Relaxed crystal structures

BaLu2S4 (Pnma), relaxed in r2SCAN:
{"group": "Pnma", "cell": {"a": 12.169, "b": 3.959, "c": 14.303}, "sites": [["Ba", "4c", 0.241, 0.25, 0.1631], ["Lu", "4c", 0.064, 0.25, 0.3914], ["Lu", "4c", 0.0794, 0.25, 0.8994], ["S", "4c", 0.0819, 0.25, 0.5756], ["S", "4c", 0.2941, 0.25, 0.8426], ["S", "4c", 0.3787, 0.25, 0.5235], ["S", "4c", 0.4757, 0.25, 0.2833]]}

CsNaCaI4 (Pnma), relaxed in r2SCAN:
{"group": "Pnma", "cell": {"a": 14.512, "b": 4.654, "c": 17.828}, "sites": [["Cs", "4c", 0.2494, 0.25, 0.1771], ["Na", "4c", 0.0668, 0.25, 0.4106], ["Ca", "4c", 0.0827, 0.25, 0.9035], ["I", "4c", 0.0803, 0.25, 0.5851], ["I", "4c", 0.2854, 0.25, 0.8525], ["I", "4c", 0.3797, 0.25, 0.5245], ["I", "4c", 0.4789, 0.25, 0.2976]]}

CsNaCaI3Br (Pnma), relaxed in r2SCAN:
{"group": "Pnma", "cell": {"a": 14.461, "b": 4.57, "c": 17.316}, "sites": [["Cs", "4c", 0.2423, 0.25, 0.174], ["Na", "4c", 0.0628, 0.25, 0.4061], ["Ca", "4c", 0.0815, 0.25, 0.9113], ["I", "4c", 0.0858, 0.25, 0.5839], ["I", "4c", 0.2845, 0.25, 0.8574], ["Br", "4c", 0.3919, 0.25, 0.5222], ["I", "4c", 0.4772, 0.25, 0.2979]]}

Lu2BeO4 (Pnma), relaxed in r2SCAN:
{"group": "Pnma", "cell": {"a": 10.188, "b": 3.43, "c": 9.876}, "sites": [["Lu", "4c", 0.1162, 0.25, 0.5876], ["Lu", "4c", 0.0935, 0.25, 0.1807], ["Be", "4c", 0.1902, 0.25, 0.8756], ["O", "4c", 0.0399, 0.25, 0.8522], ["O", "4c", 0.274, 0.25, 0.7452], ["O", "4c", 0.2489, 0.25, 0.0184], ["O", "4c", 0.0165, 0.25, 0.3861]]}

RbNaCaI3Br (Pnma), relaxed in r2SCAN:
{"group": "Pnma", "cell": {"a": 14.116, "b": 4.549, "c": 16.996}, "sites": [["Rb", "4c", 0.2454, 0.25, 0.1739], ["Na", "4c", 0.0592, 0.25, 0.4012], ["Ca", "4c", 0.0811, 0.25, 0.9093], ["I", "4c", 0.0943, 0.25, 0.5814], ["I", "4c", 0.2857, 0.25, 0.847], ["Br", "4c", 0.3884, 0.25, 0.5213], ["I", "4c", 0.4838, 0.25, 0.2951]]}

CsNaCaI3Br (Pmc21), relaxed in r2SCAN:
{"group": "Pmc2_1", "cell": {"a": 4.551, "b": 17.028, "c": 14.495}, "sites": [["Cs", "2a", 0, 0.9103, 0.243], ["Cs", "2b", 0.5, 0.5771, 0.7645], ["Ca", "2a", 0, 0.1405, 0.0537], ["Ca", "2a", 0, 0.6615, 0.0851], ["Na", "2b", 0.5, 0.3476, 0.9393], ["Na", "2b", 0.5, 0.8481, 0.9269], ["I", "2a", 0, 0.3191, 0.0877], ["I", "2a", 0, 0.6099, 0.2926], ["I", "2a", 0, 0.2741, 0.3854], ["I", "2a", 0, 0.031, 0.4793], ["Br", "2b", 0.5, 0.1705, 0.9253], ["I", "2b", 0.5, 0.9011, 0.7], ["Br", "2b", 0.5, 0.2299, 0.6221], ["I", "2b", 0.5, 0.4603, 0.5327]]}

CsNaCaI3Br (Cmc21), relaxed in r2SCAN:
{"group": "Cmc2_1", "cell": {"a": 4.619, "b": 14.76, "c": 16.886}, "sites": [["Cs", "4a", 0, 0.3844, 0.25], ["Ca", "4a", 0, 0.1234, 0.0707], ["Na", "4a", 0, 0.1413, 0.4357], ["I", "4a", 0, 0.0861, 0.2524], ["Br", "4a", 0, 0.5043, 0.0283], ["I", "4a", 0, 0.2321, 0.6053], ["I", "4a", 0, 0.2155, 0.9041]]}

CsNaCaI3Br (Pnma), relaxed in r2SCAN:
{"group": "Pnma", "cell": {"a": 14.691, "b": 4.588, "c": 16.883}, "sites": [["Cs", "4c", 0.2368, 0.25, 0.1674], ["Ca", "4c", 0.0511, 0.25, 0.3938], ["Na", "4c", 0.069, 0.25, 0.9071], ["Br", "4c", 0.0744, 0.25, 0.5667], ["I", "4c", 0.3085, 0.25, 0.8578], ["I", "4c", 0.3713, 0.25, 0.5219], ["I", "4c", 0.4709, 0.25, 0.274]]}
